Relaxed point defects in AcVO4 (Cmce)

Each is one defect in a periodic cell, named by the atoms that it adds and removes. Nearby atoms may have rearranged, and its site needn't be the most stable one. Unless it was free, the lattice is the bulk crystal's, which may come from another functional.

Si in place of one V atom (Ac12O48SiV11, charge -1), loosely relaxed in r2SCAN:
72
Lattice="-7.6595 0 6.7244 3.8297 -7.562 6.7244 3.8297 7.562 6.7244" pbc="T T T"
O -0.005 0.585 1.879
Ac 0.005 -1.821 2.526
Ac -0.018 1.97 4.041
O 0 -0.509 4.765
O 0.009 -3.188 4.934
O -3.845 -0.545 5.311
V 0.002 -1.79 5.918
O -1.371 1.836 6.422
O 1.321 1.832 6.405
O 2.534 -5.751 6.475
O -1.338 -1.811 7.006
O 1.338 -1.813 7.008
O 2.488 5.709 6.996
Si 3.826 -5.752 7.503
Ac 3.823 -2.061 7.53
Ac -3.825 -1.955 7.519
V -0.023 1.821 7.481
Ac 0 5.62 7.512
O -3.812 0.525 8.162
O 3.834 0.529 8.167
O -0.009 -4.345 8.334
O -3.819 3.205 8.332
O 3.836 3.218 8.319
O 3.824 -4.393 8.44
O -0.011 3.222 8.485
O -0.009 0.548 8.656
V -0.016 -5.754 9.32
Ac 0 -1.929 9.275
V -3.812 1.801 9.322
V 3.842 1.818 9.312
O -5.164 -1.803 9.781
O -2.483 -1.813 9.787
O 2.484 -1.827 9.798
O 5.168 -1.834 9.793
O -1.344 5.73 9.787
O 1.333 5.749 9.786
O -1.36 -5.747 10.395
O 1.306 -5.746 10.411
O -5.147 1.803 10.402
O -2.471 1.806 10.403
O 2.509 1.825 10.403
O 5.187 1.823 10.392
V -3.827 -1.803 10.868
V 3.828 -1.799 10.875
Ac 0.03 1.942 10.881
V -0.005 5.751 10.869
Ac -3.835 -5.645 10.977
O 0.002 -0.537 11.489
O -0.015 -3.212 11.665
O -3.829 4.31 11.657
O -3.831 -3.208 11.847
O 3.825 -3.199 11.862
O 0.008 4.348 11.857
O -3.824 -0.549 12.044
O 3.837 -0.528 12.038
V -3.829 5.713 12.642
Ac -0.106 -5.626 12.693
V -0.004 -1.811 12.651
Ac -3.827 1.911 12.685
Ac 3.937 1.956 12.69
O -2.54 -5.752 13.199
O -1.312 1.82 13.162
O 1.367 1.819 13.168
O -1.339 -1.824 13.737
O 1.339 -1.829 13.731
O -2.483 5.711 13.716
V 0.028 1.811 14.253
O 3.82 0.531 14.885
O 0.024 3.221 15.23
O 0.019 0.53 15.406
Ac -0.004 -1.945 16.003
O -0.002 -0.588 18.198

Si in place of one V atom (Ac12O48SiV11, charge +1, atomic moments summing to 1.7 μB), loosely relaxed in r2SCAN:
72
Lattice="-7.6595 0 6.7244 3.8297 -7.562 6.7244 3.8297 7.562 6.7244" pbc="T T T"
O -0.003 0.569 1.88
Ac -0.003 1.938 4.174
O 0.002 -0.531 4.764
O 0.004 -3.21 4.948
O -3.838 -0.528 5.308
V 0.002 -1.804 5.93
O -1.351 1.823 6.434
O 1.335 1.824 6.431
O 2.541 -5.754 6.517
O -1.335 -1.816 7.015
O 1.34 -1.82 7.016
O 2.493 5.739 7.019
Si 3.827 -5.777 7.525
Ac -3.824 -1.954 7.511
Ac 3.829 -1.936 7.498
V -0.005 1.811 7.512
Ac -0.004 5.607 7.512
O -3.83 0.531 8.138
O 3.849 0.541 8.152
O -0.011 -4.358 8.311
O -3.842 3.202 8.303
O 3.845 3.21 8.315
O 3.824 -4.404 8.426
O -0.001 3.211 8.505
O 0.004 0.54 8.673
V -0.01 -5.757 9.299
Ac -0.005 -1.937 9.29
V -3.832 1.803 9.298
V 3.851 1.814 9.307
Ac 3.831 5.629 9.286
O 2.494 -1.859 9.781
O 5.164 -1.853 9.78
O -5.171 -1.823 9.787
O -2.495 -1.822 9.791
O -1.338 5.74 9.79
O 1.338 5.759 9.786
O -1.344 -5.748 10.398
O 1.337 -5.738 10.372
O -5.181 1.814 10.371
O -2.495 1.827 10.38
O 2.513 1.819 10.39
O 5.191 1.827 10.405
Ac -3.827 -5.613 10.866
V -3.834 -1.81 10.87
V 3.83 -1.82 10.87
Ac 0.006 1.942 10.877
V 0.001 5.76 10.872
O 0.003 -0.54 11.498
O -0.007 -3.218 11.669
O -3.832 4.355 11.668
O -3.832 -3.219 11.862
O 3.833 -3.217 11.864
O 0.012 4.355 11.859
O -3.834 -0.535 12.026
O 3.834 -0.537 12.02
Ac -0.003 -5.618 12.671
V 0 -1.815 12.657
Ac -3.828 1.942 12.658
Ac 3.837 1.948 12.666
V -3.83 5.756 12.658
O -2.547 -5.746 13.241
O -1.33 1.823 13.152
O 1.349 1.821 13.153
O -1.337 -1.824 13.743
O 1.34 -1.829 13.74
O -2.49 5.742 13.74
V 0.008 1.807 14.237
O 3.828 0.534 14.864
O 0.009 3.207 15.228
O 0.007 0.534 15.397
Ac 0.005 -1.946 16.015
O -0.004 -0.523 18.229

Si in place of one V atom (Ac12O48SiV11, atomic moments summing to 0.9 μB), loosely relaxed in r2SCAN:
72
Lattice="-7.6595 0 6.7244 3.8297 -7.562 6.7244 3.8297 7.562 6.7244" pbc="T T T"
O -0.003 0.563 1.883
Ac 0.002 -1.905 2.554
Ac -0.004 1.927 4.135
O 0.002 -0.535 4.767
O 0.005 -3.211 4.951
O -3.839 -0.54 5.314
V 0.003 -1.807 5.932
O -1.348 1.816 6.428
O 1.333 1.813 6.422
O 2.532 -5.771 6.508
O -1.335 -1.816 7.017
O 1.34 -1.819 7.017
O 2.493 5.722 7.014
Si 3.827 -5.801 7.508
Ac -3.825 -1.953 7.519
Ac 3.831 -1.956 7.507
V -0.006 1.808 7.504
Ac 0 5.613 7.519
O -3.815 0.528 8.153
O 3.84 0.537 8.159
O -0.006 -4.356 8.321
O -3.825 3.203 8.318
O 3.84 3.212 8.322
O 3.826 -4.415 8.397
O 0 3.21 8.496
O 0 0.538 8.671
V -0.007 -5.758 9.313
Ac -0.002 -1.94 9.291
V -3.822 1.803 9.312
V 3.843 1.814 9.315
O 2.493 -1.859 9.785
O 5.165 -1.86 9.784
O -5.168 -1.821 9.789
O -2.491 -1.829 9.794
O -1.339 5.729 9.794
O 1.337 5.748 9.79
O -1.343 -5.744 10.403
O 1.335 -5.747 10.388
O -5.167 1.813 10.386
O -2.485 1.817 10.395
O 2.503 1.821 10.395
O 5.181 1.822 10.405
Ac -3.828 -5.624 10.898
V -3.832 -1.813 10.872
V 3.83 -1.826 10.872
Ac 0.011 1.939 10.882
V 0.001 5.751 10.875
O 0.007 -0.544 11.498
O -0.004 -3.219 11.675
O -3.828 4.34 11.667
O -3.834 -3.219 11.863
O 3.828 -3.223 11.864
O 0.012 4.348 11.863
O -3.829 -0.542 12.033
O 3.836 -0.546 12.026
Ac -0.023 -5.628 12.677
V 0.003 -1.815 12.66
Ac -3.827 1.935 12.667
Ac 3.855 1.939 12.675
V -3.827 5.739 12.658
O -2.537 -5.768 13.231
O -1.329 1.814 13.158
O 1.349 1.812 13.159
O -1.334 -1.822 13.745
O 1.343 -1.829 13.742
O -2.487 5.723 13.737
V 0.01 1.803 14.243
O 3.815 0.531 14.877
O 0.01 3.208 15.229
O 0.007 0.531 15.405
Ac 0.004 -1.946 16.016
O -0.002 -0.544 18.227
